Relaxed structures: amorphous SiO2/HfO2 with an oxide layer of 50% Tc and 50% Y

Each slab has the added oxide between SiO2 below and HfO2 above. Learned potentials melted, quenched and relaxed it. DFT then relaxed only its middle, for up to 12 steps.

A slab (Hf24O116Si24Tc4Y4), relaxed in r2SCAN:
172
Lattice="10.5 0 0 0 10.5 0 0 0 31" pbc="T T F"
O 7.008 1.477 5.437
O 7.602 4.289 5.47
O 7.91 9.407 5.523
O 3.692 1.853 5.638
O 3.615 4.779 5.738
O 8.846 6.849 5.696
O 2.352 7.379 5.813
O 5.194 10.15 5.842
O 0.074 8.82 6.046
O 2.514 9.981 6.14
Si 6.789 10.482 6.082
Si 7.038 2.917 6.207
Si 9.007 8.393 6.249
Si 7.943 5.652 6.343
Si 3.836 0.393 6.392
Si 3.943 3.288 6.392
Si 1.629 8.667 6.534
Si 2.973 6.073 6.561
O 5.534 3.272 6.748
O 6.534 6.389 6.655
O 1.665 5.462 7.312
O 8.116 2.613 7.373
O 2.869 3.189 7.622
O 4.109 6.675 7.567
O 8.678 5.124 7.707
O 6.96 10.434 7.703
O 8.649 8.45 7.847
O 0.127 3.354 7.926
O 3.984 0.674 7.997
Si 5.672 6.67 7.986
Si 1.584 4.051 8.09
Si 9.042 3.619 8.221
O 1.655 8.47 8.16
Si 7.398 9.168 8.623
O 6.181 8.06 8.682
O 5.913 5.393 8.954
Si 3.735 0.705 9.588
O 1.74 4.304 9.662
Si 1.648 8.847 9.728
O 8.805 3.467 9.866
O 5.918 3.062 9.969
O 7.962 9.623 10.038
O 2.706 10.042 9.993
O 3.147 2.119 10.058
O 0.123 9.239 10.076
O 5.155 0.569 10.403
Si 5.644 4.628 10.357
O 9.757 1.079 10.519
Si 2.811 3.585 10.614
O 4.062 4.611 10.748
O 2.046 7.658 10.748
Si 9.384 10.008 10.726
Si 5.891 1.865 11.048
Si 8.871 2.3 11.063
O 10.387 6.185 11.15
O 7.433 1.628 11.43
O 6.593 5.146 11.543
Si 1.106 6.922 11.859
O 2.08 3.354 12.021
Y 8.719 5.279 11.967
O 9.16 9.683 12.277
O 5.085 2.357 12.383
O 9.411 3.042 12.392
O 2.037 5.918 12.734
O 0.505 7.975 12.959
Si 2.136 4.4 13.253
O 8.405 7.332 13.328
Si 9.515 8.512 13.338
Si 4.704 3.023 13.788
O 3.647 4.221 13.832
O 8.698 4.825 14.141
O 3.525 9.485 14.087
O 6.19 10.018 14.133
O 1.696 0.986 14.326
O 1.046 3.939 14.303
O 5.264 7.464 14.346
Hf 9.699 3.213 14.598
O 5.949 3.713 14.557
O 4.16 1.776 14.714
Y 7.064 6.059 14.697
O 9.656 9.319 14.75
Tc 4.992 9.102 14.836
O 8.007 2.308 15.306
Tc 2.749 1.01 15.628
Si 6.759 3.097 15.89
O 10.339 1.585 16.095
O 8.023 7.057 16.343
O 4.274 10.373 16.282
Hf 10.268 10.152 16.366
O 10.102 4.111 16.537
O 7.111 4.567 16.54
O 2.36 2.353 16.635
O 5.694 8.567 16.631
O 1.891 10.257 16.653
O 3.134 7.92 16.872
O 0.44 8.026 16.894
O 5.889 2.292 16.96
O 1.81 5.673 17.365
O 8.728 9.854 17.515
Y 8.735 5.325 17.613
Hf 7.482 8.428 17.645
Hf 0.359 2.729 17.78
Tc 1.741 7.284 17.767
Hf 4.334 9.274 18.053
O 5.432 6.726 18.722
O 0.217 0.844 18.753
O 8.321 7.142 18.942
O 4.011 0.567 18.972
Y 5.467 2.424 18.971
O 1.714 3.513 19.024
O 9.357 3.526 18.992
O 6.154 9.537 18.968
O 2.991 7.936 19.245
O 0.654 7.201 19.33
O 4.302 4.231 19.54
O 6.821 4.304 19.561
Tc 5.579 5.638 20.027
O 7.142 1.728 20.341
Hf 0.27 0.437 20.623
Hf 8.465 3.45 20.724
Hf 2.596 3.797 20.701
Hf 8.813 7.327 20.83
O 1.873 9.661 20.79
Hf 6.497 10.341 20.848
Hf 3.341 0.486 20.87
Hf 1.792 7.556 20.942
O 1.78 1.794 21.022
O 6.834 6.338 20.994
O 1.859 5.579 21.119
O 7.686 8.961 21.105
O 4.482 2.103 21.286
O 9.363 5.403 21.264
O 4.409 5.88 21.312
O 10.211 8.784 21.297
O 4.702 9.465 21.323
O 9.686 2.005 21.356
O 3.197 0.324 22.969
O 8.446 0.306 22.968
O 3.197 3.817 22.962
O 8.447 3.807 22.963
O 3.196 7.326 22.965
O 8.447 7.31 22.966
O 0.476 0.317 23.164
O 5.726 0.315 23.161
O 0.476 3.814 23.164
O 5.726 3.814 23.158
O 0.474 7.319 23.166
O 5.726 7.318 23.16
Hf 4.611 2.065 23.447
Hf 9.862 2.064 23.45
Hf 4.614 5.566 23.444
Hf 9.864 5.563 23.449
Hf 4.609 9.067 23.451
Hf 9.86 9.066 23.453
Hf 7.199 3.809 24.548
Hf 1.946 0.319 24.555
Hf 7.195 0.31 24.553
Hf 1.951 3.817 24.55
Hf 1.948 7.32 24.552
Hf 7.197 7.31 24.551
O 3.244 2.073 24.924
O 8.491 2.058 24.921
O 3.247 5.57 24.916
O 8.496 5.554 24.921
O 3.242 9.071 24.926
O 8.491 9.055 24.927
O 0.801 2.069 24.98
O 6.05 2.063 24.975
O 0.806 5.569 24.975
O 6.053 5.563 24.972
O 0.799 9.072 24.982
O 6.049 9.063 24.979

A slab (Hf24O116Si24Tc4Y4), relaxed in r2SCAN:
172
Lattice="10.5 0 0 0 10.5 0 0 0 31" pbc="T T F"
O 0.666 5.363 5.278
O 9.705 2.914 5.36
O 2.442 7.147 5.648
O 4.953 0.424 5.719
O 10.183 0.298 5.787
O 7.594 1.298 5.798
O 0.193 8.203 5.885
O 2.316 9.972 5.885
Si 9.18 1.547 6.137
Si 10.303 4.247 6.094
O 4.221 5.457 6.127
Si 0.956 6.766 6.102
O 5.508 2.968 6.254
O 4.506 8.368 6.347
Si 6.073 1.426 6.401
O 6.653 5.391 6.392
Si 0.749 9.684 6.35
Si 3.874 9.891 6.422
O 9.153 5.271 6.553
Si 3.725 6.947 6.584
Si 5.353 4.503 6.771
O 0.578 3.699 7.415
Si 7.882 5.614 7.397
O 9.308 1.839 7.735
O 0.909 6.389 7.701
O 6.154 0.969 7.967
O 7.91 7.113 8.048
O 0.769 9.697 7.984
O 3.804 10.355 7.986
O 3.369 6.848 8.18
O 5.13 4.514 8.392
Si 10.492 2.656 8.511
O 7.689 4.542 8.618
Si 4.909 0.551 8.935
O 1.204 1.643 8.889
Si 2.011 6.292 8.887
Si 0.391 0.015 9.248
Si 8.49 8.124 9.269
O 4.392 2.062 9.371
O 9.381 9.612 9.418
Si 5.229 3.428 9.658
O 9.613 3.184 9.785
O 1.828 4.979 9.827
O 7.082 8.59 9.857
Si 8.106 3.825 9.986
O 1.735 7.513 9.972
O 6.745 2.945 10.15
O 9.274 7.042 10.182
O 5.27 10.299 10.301
O 1.132 10.1 10.604
O 4.593 4.235 10.881
Si 6.515 9.554 11.035
O 8.251 4.837 11.226
Si 1.46 8.541 11.159
Si 1.556 4.848 11.474
Si 9.148 6.165 11.547
O 7.623 10.483 11.715
O 1.488 3.269 11.835
O 0.146 5.578 11.895
O 2.827 8.828 12.036
O 0.178 8.282 12.07
O 2.845 5.51 12.243
O 5.954 8.569 12.19
Si 4.404 4.946 12.322
O 5.534 6.088 12.52
Y 9.525 10.051 12.496
O 8.142 6.976 12.597
O 2.598 0.933 12.669
O 10.473 1.364 12.929
Si 1.376 2.112 12.986
Si 6.538 7.264 12.983
Si 2.762 9.901 13.236
O 4.614 3.913 13.522
O 1.451 9.363 14.088
Y 4.073 2.075 14.261
O 3.985 10.053 14.285
O 1.993 2.616 14.383
O 6.402 7.638 14.555
O 9.424 9.255 14.77
O 8.812 4.756 15.059
O 6.349 0.769 15.172
O 1.804 5.183 15.564
Tc 0.41 9.253 15.644
Y 5.192 8.914 15.682
O 1.133 0.427 15.896
O 3.744 7.216 15.939
O 0.994 7.701 15.993
O 8.875 1.071 16.249
O 4.02 1.981 16.404
O 8.658 7.074 16.499
Tc 7.267 0.855 16.627
Tc 8.698 5.407 16.591
Tc 2.874 5.883 16.631
Hf 2.666 0.857 17.036
O 4.051 4.693 17.07
O 7.244 4.837 17.404
O 10.339 9.495 17.387
O 3.618 9.688 17.393
O 6.837 9.757 17.358
O 6.795 2.189 17.552
O 10.046 4.885 17.613
O 2.177 6.117 18.229
O 2.15 0.798 18.968
O 8.539 0.224 19.251
O 5.174 2.879 19.334
O 8.748 2.863 19.27
Hf 6.903 3.923 19.311
O 5.151 8.234 19.313
O 8.68 8.201 19.332
O 5.274 0.243 19.378
O 1.546 3.342 19.361
Y 3.557 4.331 19.371
O 1.666 8.622 19.424
Hf 10.257 9.534 19.377
Hf 3.527 9.651 19.501
Hf 10.242 4.207 19.612
Hf 6.896 9.522 19.634
O 5.633 5.414 19.818
O 8.336 5.256 20.073
O 0.201 5.93 20.556
O 0.064 0.57 20.736
Hf 8.69 1.564 20.839
Hf 1.767 1.804 20.779
O 3.257 5.933 20.794
Hf 5.05 6.98 20.845
Hf 1.727 7.212 20.847
Hf 5.169 1.61 20.888
Hf 8.825 6.976 20.871
O 3.391 0.514 21.084
O 6.968 0.374 21.192
O 6.97 2.979 21.238
O 3.443 3.044 21.311
O 10.373 3.057 21.337
O 6.943 8.019 21.252
O 10.395 8.347 21.311
O 3.479 8.386 21.312
O 1.687 1.879 22.98
O 5.19 1.877 22.975
O 8.688 1.881 22.974
O 1.695 7.13 22.962
O 5.19 7.128 22.972
O 8.689 7.131 22.965
O 1.695 4.405 23.164
O 5.192 4.404 23.165
O 8.692 4.408 23.163
O 1.693 9.66 23.158
O 5.194 9.656 23.171
O 8.691 9.658 23.166
Hf 10.442 8.545 23.444
Hf 3.443 3.289 23.458
Hf 6.942 3.291 23.454
Hf 10.441 3.293 23.459
Hf 3.442 8.542 23.45
Hf 6.943 8.543 23.456
Hf 1.695 5.882 24.548
Hf 1.691 0.625 24.56
Hf 5.193 0.628 24.56
Hf 8.692 0.629 24.558
Hf 5.194 5.875 24.555
Hf 8.693 5.88 24.55
O 3.442 1.921 24.934
O 6.94 1.922 24.929
O 10.435 1.925 24.936
O 3.437 7.174 24.925
O 6.946 7.171 24.928
O 10.443 7.176 24.915
O 3.445 4.731 24.98
O 6.943 4.729 24.978
O 10.444 4.736 24.978
O 3.438 9.979 24.979
O 6.945 9.979 24.986
O 10.444 9.981 24.976

A slab (Hf24O116Si24Tc4Y4), relaxed in r2SCAN:
172
Lattice="10.5 0 0 0 10.5 0 0 0 31" pbc="T T F"
O 9.567 7.525 5.174
O 6.724 8.22 5.152
O 1.742 6.793 5.629
O 4.538 7.1 5.673
Si 8.147 7.855 5.941
Si 5.357 8.448 6.09
Si 0.199 6.823 6.152
O 7.968 3.675 6.322
O 10.166 5.298 6.401
Si 3.17 6.574 6.402
O 4.016 9.436 6.433
O 6.979 1.038 6.614
O 5.403 3.307 6.602
O 3.407 5.007 6.653
O 8.493 9.266 6.723
O 7.877 6.436 6.786
Si 6.842 2.643 6.95
Si 8.683 5.002 7.007
O 6.141 8.973 7.447
Si 7.304 10.127 7.435
Si 4.506 4.257 7.569
O 0.11 7.643 7.554
O 3.148 7.397 7.806
Si 3.329 9.028 7.881
O 1.824 9.548 8.131
O 5.345 5.358 8.482
O 6.963 2.756 8.56
O 3.683 3.305 8.58
O 8.854 4.557 8.581
Si 0.592 8.653 8.717
O 7.638 0.006 8.962
O 9.391 1.949 9.207
O 4.172 9.455 9.197
O 10.077 9.801 9.201
Si 8.316 3.216 9.398
Si 9.042 0.425 9.632
O 0.885 7.678 9.991
Si 3.395 3.582 10.13
Si 5.311 5.784 10.06
O 1.977 4.351 10.335
O 4.491 7.149 10.405
O 6.814 6.051 10.567
Si 4.49 8.756 10.595
O 3.304 2.132 10.836
O 4.558 4.532 10.78
O 7.979 3.349 10.967
O 8.899 0.261 11.235
O 5.915 9.296 11.191
O 9.162 6.963 11.323
Si 0.247 7.298 11.433
O 10.235 3.803 11.637
O 3.377 9.235 11.689
Si 1.196 4.425 11.755
Si 7.729 6.408 11.854
O 1.326 0.806 12.102
O 1.035 6.025 12.12
Si 2.57 1.872 12.248
O 0.362 8.662 12.3
Si 8.817 3.683 12.473
O 2.052 3.364 12.729
Si 6.343 9.006 12.729
Si 8.632 0.525 12.765
O 7.945 5.093 12.761
O 6.956 7.52 12.772
Si 0.862 10.005 12.992
O 3.684 1.04 13.132
O 8.453 2.086 13.135
Si 3.596 9.887 13.181
O 7.441 10.072 13.317
O 9.985 0.142 13.708
O 5.007 9.232 13.65
O 2.149 9.615 13.915
O 9.584 3.946 14.067
O 9.034 7.383 14.898
O 2.024 1.954 15.208
Y 9.776 2.039 15.254
O 4.891 2.766 15.329
Hf 9.317 5.583 15.396
O 4.015 0.066 15.742
O 5.943 7.628 15.655
O 3.256 7.229 15.826
Tc 3.578 1.681 15.918
O 7.571 5.097 16.047
O 7.79 2.315 16.119
O 0.401 3.813 16.223
Y 7.971 8.734 16.239
Hf 6.37 3.668 16.509
Tc 4.698 6.988 16.641
O 9.136 0.191 16.671
O 4.943 5.259 16.887
O 1.297 0.321 17.149
O 10.122 6.098 17.19
O 6.544 10.096 17.443
O 3.549 2.002 17.563
O 2.031 5.587 17.713
Tc 0.74 4.506 17.802
Hf 7.634 1.113 17.932
O 7.466 7.668 18
O 4.66 7.804 18.151
O 10.061 8.848 18.154
O 6.506 2.876 18.323
Tc 0.118 10.492 18.298
O 9.622 4.174 18.636
O 9.645 1.429 18.707
O 1.578 3.206 18.662
Y 9.151 6.95 19.105
Hf 6.295 8.894 19.373
O 7.459 0.181 19.766
O 0.937 10.416 19.845
O 4.712 9.941 19.996
O 0.871 5.155 20.186
O 4.152 4.637 20.305
O 7.939 5.35 20.295
Y 6.209 3.692 20.483
O 7.813 8.237 20.512
Hf 2.405 3.636 20.611
Hf 9.576 3.895 20.695
O 8.17 2.595 21.019
O 5.669 7.269 20.956
O 2.937 1.82 21.089
O 0.557 2.641 21.238
O 9.796 7.233 21.282
O 5.787 1.875 21.489
O 2.631 7.28 21.529
Hf 4.379 0.41 21.624
Hf 7.646 0.753 21.712
Hf 4.237 6.159 21.738
Hf 0.976 0.763 21.81
Hf 7.587 6.668 21.755
Hf 0.921 6.364 21.858
O 9.599 0.052 22.17
O 2.49 4.762 22.303
O 6.108 5.092 22.282
O 6.16 10.005 22.34
O 2.544 10.128 22.334
O 9.684 4.919 22.354
O 0.834 0.896 23.932
O 4.345 0.898 23.929
O 7.839 0.903 23.929
O 0.842 6.146 23.924
O 4.337 6.148 23.926
O 7.838 6.151 23.924
O 0.839 3.617 24.12
O 4.338 3.619 24.116
O 7.838 3.624 24.124
O 0.837 8.869 24.121
O 4.338 8.87 24.126
O 7.837 8.874 24.12
Hf 2.588 4.735 24.407
Hf 6.087 4.737 24.407
Hf 9.59 4.735 24.407
Hf 2.587 9.983 24.412
Hf 6.088 9.989 24.414
Hf 9.587 9.989 24.413
Hf 0.837 2.15 25.515
Hf 4.339 2.151 25.511
Hf 7.838 2.151 25.515
Hf 0.837 7.396 25.51
Hf 4.337 7.398 25.513
Hf 7.837 7.401 25.509
O 2.59 0.854 25.881
O 6.092 0.856 25.889
O 9.585 0.855 25.89
O 2.589 3.296 25.937
O 6.086 3.299 25.936
O 9.589 3.298 25.938
O 2.588 6.102 25.882
O 6.087 6.105 25.881
O 9.59 6.105 25.878
O 2.584 8.545 25.94
O 6.088 8.547 25.939
O 9.586 8.546 25.937

A slab (Hf24O116Si24Tc4Y4), relaxed in r2SCAN:
172
Lattice="10.5 0 0 0 10.5 0 0 0 31" pbc="T T F"
O 8.241 4.316 5.263
O 5.349 4.508 5.395
O 0.232 5.026 5.382
O 10.277 2.437 5.784
O 2.716 5.594 5.796
O 0.695 7.567 5.852
Si 9.689 3.949 5.968
O 0.072 10.287 6.031
Si 6.854 4.629 6.077
O 8.18 1.117 6.224
Si 1.188 6.043 6.199
O 2.595 9.152 6.211
Si 3.985 4.705 6.321
O 5.634 1.477 6.444
Si 0.996 9.025 6.519
Si 9.772 1.103 6.582
O 3.477 3.138 6.559
O 6.851 6.189 6.587
O 5.046 8.304 7.024
Si 7.044 1.832 7.139
O 6.988 3.467 7.229
Si 4.295 1.884 7.256
Si 3.743 9.258 7.36
Si 5.669 6.847 7.526
O 3.729 0.395 7.574
O 9.613 4.097 7.595
O 4.532 5.652 7.571
O 0.929 5.877 7.81
O 0.747 9.041 8.13
O 9.845 1.242 8.234
O 7.288 1.22 8.635
O 4.702 2.615 8.641
Si 10.188 5.199 8.634
O 8.349 9.086 8.742
O 3.22 8.6 8.753
O 8.946 6.193 8.918
Si 8.598 0.257 8.99
O 6.398 7.083 8.951
Si 7.982 7.506 9.282
Si 1.794 9.046 9.405
O 1.777 0.059 10.01
O 0.313 4.708 10.01
Si 4.257 3.169 10.082
O 3.771 4.665 10.138
O 8.893 0.347 10.562
O 2.861 2.395 10.715
O 1.584 8.044 10.66
O 8.005 7.589 10.911
Si 1.673 1.307 11.014
O 0.247 2.082 11.045
O 5.549 2.911 11.015
O 8.193 2.83 11.181
Y 2.002 4.807 11.245
O 7.088 5.127 11.402
Si 9.226 1.637 11.492
Si 6.856 3.548 11.706
Si 7.578 6.524 12.034
Si 1.965 7.578 12.195
O 3.291 6.669 12.311
O 0.741 6.503 12.442
O 1.796 0.854 12.566
O 6.201 7.144 12.766
O 9.017 1.207 13.008
O 8.754 6.378 13.136
O 2.012 8.81 13.204
O 6.573 3.4 13.297
O 1.368 4.245 13.409
O 9.334 3.963 13.738
Tc 10.274 5.342 13.706
O 4.343 4.775 13.841
Si 1.546 10.23 13.771
O 4.149 2.245 13.915
Tc 4.945 6.529 13.939
Si 5.252 3.379 14.232
O 0.029 10.115 14.283
Si 9.605 0.984 14.519
Hf 2.116 2.559 14.501
O 4.123 7.796 14.617
O 2.503 0.459 14.823
O 0.252 2.127 14.766
O 6.012 6.08 15.219
O 10.475 5.838 15.265
O 8.551 1.002 15.676
O 5.642 3.232 15.77
Y 4.293 0.968 16.102
O 2.769 2.693 16.307
O 8.419 4.08 16.64
O 2.547 6.732 16.63
Hf 6.66 4.598 17.15
O 2.764 9.94 17.092
O 0.421 8.651 17.517
O 0.5 0.953 17.606
Y 8.832 2.163 17.569
O 4.356 4.856 17.68
O 4.453 1.466 18.04
O 4.678 7.56 18.011
Tc 1.309 9.973 18.014
Tc 3.323 6.422 18.082
Hf 3.256 3.156 18.322
O 7.77 0.383 18.47
O 6.72 3.214 18.529
O 1.98 4.776 18.451
O 6.668 5.958 18.63
O 2.357 7.061 19.373
O 9.73 2.93 19.631
O 2.047 9.847 19.634
O 10.044 9.979 19.731
Si 8.417 10.084 19.749
Y 6.012 1.339 19.771
O 2.033 2.597 19.822
O 10.113 6.009 19.788
Hf 5.999 7.693 19.889
O 5.168 9.613 19.88
O 4.511 3.144 19.974
Hf 0.673 4.359 20.002
O 4.531 6.107 20.041
O 7.815 8.582 19.959
Hf 6.053 4.603 20.305
O 7.935 0.661 20.905
O 7.114 3.151 21.126
O 7.14 6.225 21.077
Hf 8.923 2.457 21.44
O 2.179 4.672 21.422
Hf 9.106 6.446 21.381
Hf 0.755 9.813 21.375
Hf 3.864 9.765 21.43
Hf 3.264 2.66 21.519
Hf 3.275 6.405 21.565
O 2.379 0.696 21.696
O 2.373 8.318 21.677
O 4.844 1.128 21.813
O 4.949 7.94 21.849
O 9.91 4.474 21.867
O 10.171 8.086 21.942
O 10.305 1.021 22.005
O 4.789 4.574 22.011
O 3.678 2.779 23.59
O 8.927 2.773 23.591
O 3.677 6.274 23.59
O 8.926 6.276 23.59
O 3.676 9.773 23.589
O 8.926 9.775 23.591
O 0.957 2.774 23.786
O 6.206 2.774 23.788
O 0.955 6.27 23.787
O 6.205 6.276 23.785
O 0.953 9.773 23.787
O 6.207 9.775 23.787
Hf 5.094 1.024 24.071
Hf 10.342 1.024 24.073
Hf 5.092 4.525 24.073
Hf 10.342 4.521 24.074
Hf 5.092 8.025 24.072
Hf 10.341 8.021 24.073
Hf 2.43 2.773 25.177
Hf 7.679 2.774 25.177
Hf 2.429 6.271 25.177
Hf 7.678 6.274 25.176
Hf 2.428 9.772 25.174
Hf 7.68 9.774 25.178
O 3.726 1.025 25.542
O 8.976 1.027 25.548
O 3.726 4.527 25.549
O 8.973 4.525 25.545
O 3.727 8.024 25.547
O 8.977 8.024 25.549
O 1.285 1.024 25.6
O 6.534 1.024 25.602
O 1.283 4.522 25.603
O 6.532 4.526 25.6
O 1.285 8.022 25.597
O 6.535 8.026 25.599

A slab (Hf24O116Si24Tc4Y4), relaxed in r2SCAN:
172
Lattice="10.5 0 0 0 10.5 0 0 0 31" pbc="T T F"
O 6.974 1.133 5.338
O 4.211 0.313 5.518
O 9.504 0.503 5.528
O 8.792 3.213 5.527
O 1.548 0.157 5.562
Si 8.408 1.641 5.926
O 10.424 8.464 6.055
Si 5.689 0.572 6.188
Si 2.854 0.858 6.234
O 9.564 5.928 6.176
Si 0.152 10.073 6.221
O 3.076 2.492 6.309
Si 8.686 4.574 6.473
O 7.142 5.053 6.454
O 6.045 9.573 6.683
Si 9.586 7.378 6.953
O 4.683 4.481 7.071
O 8.088 7.968 7.052
O 5.433 1.809 7.225
Si 4.251 2.934 7.37
Si 5.97 5.375 7.518
O 8.391 1.663 7.561
O 5.741 6.997 7.597
Si 6.633 8.383 7.595
O 2.651 0.529 7.844
O 0.504 2.255 7.899
O 0.215 10.229 7.857
O 9.149 4.119 7.966
Si 9.465 2.589 8.363
Si 1.196 0.878 8.478
O 10.138 7.206 8.486
O 3.826 2.789 8.91
O 6.43 4.784 8.954
O 6.766 9.087 9.037
O 9.285 2.305 9.941
O 8.447 6.047 10.031
Si 9.967 6.566 9.951
O 1.039 0.975 10.095
Si 6.913 5.666 10.25
O 0.535 5.388 10.27
O 5.968 6.978 10.412
Si 3.67 2.603 10.528
Si 6.348 8.554 10.512
Si 10.095 1.209 10.818
O 2.501 3.672 10.934
O 9.395 10.294 10.865
O 10.1 7.772 11.023
O 5.132 9.481 10.95
O 3.471 1.062 11.101
O 5.076 3.004 11.213
Si 1.736 5.066 11.338
O 2.703 6.393 11.361
O 7.569 8.63 11.538
O 6.856 4.819 11.604
Si 9.15 8.908 11.651
Si 4.043 10.216 11.88
O 2.947 9.048 12.187
Si 5.877 3.788 12.338
O 9.999 1.846 12.352
Si 2.872 7.474 12.627
O 1.114 4.814 12.798
O 7.019 2.66 12.92
O 9.144 4.421 13.148
O 9.535 9.067 13.159
O 4.781 0.156 13.279
Tc 8.772 2.817 13.329
O 4.217 6.973 13.412
O 4.973 4.401 13.473
O 1.578 7.255 13.574
O 7.295 10.035 14.08
Si 1.325 5.738 14.171
Si 4.321 5.648 14.39
Si 8.625 9.034 14.521
O 2.776 5.228 14.733
O 8.967 2.383 14.91
O 8.166 7.665 15.04
Tc 5.725 10.494 14.963
O 0.119 5.633 15.168
O 5.845 1.65 15.36
O 5.228 5.83 15.65
O 9.364 9.838 15.749
O 4.739 9.403 15.756
O 1.857 8.663 16.129
Y 9.222 6.482 16.564
O 7.971 4.755 16.764
O 6.93 10.296 16.755
O 2.171 2.458 16.95
O 9.583 1.799 17.398
Y 5.889 5.041 17.478
O 0.374 4.433 17.569
Hf 9.063 10.484 17.578
O 3.347 4.695 17.668
Tc 1.803 8.64 17.794
Tc 1.927 3.786 17.948
Y 5.519 8.84 17.95
O 6.85 7.09 18.042
O 0.483 7.203 17.957
Hf 8.707 3.436 18.066
O 3.325 7.55 18.114
O 0.297 9.689 18.1
O 6.903 2.758 18.168
O 2.811 10.055 18.359
O 8.868 5.372 19.33
O 8.21 10.49 19.401
O 5.404 0.098 19.51
O 1.897 2.905 19.531
O 1.804 5.455 19.736
O 5.25 5.495 19.682
Y 3.541 1.348 19.856
O 8.812 7.925 19.913
O 5.176 2.721 19.977
O 8.71 2.693 19.969
Hf 0.04 6.745 20.039
O 5.283 8.013 19.963
O 1.737 8.071 19.979
Hf 6.929 1.607 20.069
Hf 7.098 6.76 20.099
Hf 3.488 6.716 20.171
O 10.497 10.421 21.135
Hf 8.738 9.437 21.295
Hf 8.877 4.025 21.433
Hf 1.729 4.06 21.433
Hf 5.247 4.144 21.38
O 7.113 5.241 21.433
Hf 5.298 9.444 21.413
O 3.402 10.397 21.358
O 10.468 5.333 21.495
Hf 1.614 9.377 21.497
O 6.999 0.117 21.591
O 3.521 5.26 21.594
O 3.381 2.74 21.817
O 6.964 2.752 21.832
O 7.025 8.058 21.787
O 0.106 2.853 21.905
O 3.535 7.911 21.851
O 0.005 7.969 21.851
O 1.751 3.926 23.509
O 5.263 3.924 23.511
O 8.759 3.926 23.512
O 1.755 9.174 23.503
O 5.263 9.174 23.505
O 8.758 9.174 23.505
O 1.754 1.397 23.703
O 5.259 1.396 23.701
O 8.756 1.398 23.706
O 1.757 6.646 23.704
O 5.255 6.644 23.7
O 8.755 6.645 23.704
Hf 0.005 2.513 23.995
Hf 3.506 2.51 23.988
Hf 7.008 2.514 23.993
Hf 0.005 7.76 23.986
Hf 3.507 7.761 23.988
Hf 7.006 7.762 23.986
Hf 1.754 5.174 25.095
Hf 5.256 5.177 25.094
Hf 8.755 5.175 25.097
Hf 1.755 10.421 25.09
Hf 5.258 10.425 25.09
Hf 8.756 10.422 25.092
O 0.005 1.068 25.521
O 3.507 1.07 25.513
O 7.005 1.072 25.52
O 0.008 3.878 25.471
O 3.503 3.879 25.459
O 7.011 3.88 25.47
O 0.004 6.322 25.518
O 3.507 6.322 25.521
O 7.002 6.323 25.518
O 0.008 9.125 25.46
O 3.507 9.129 25.459
O 7.009 9.128 25.462
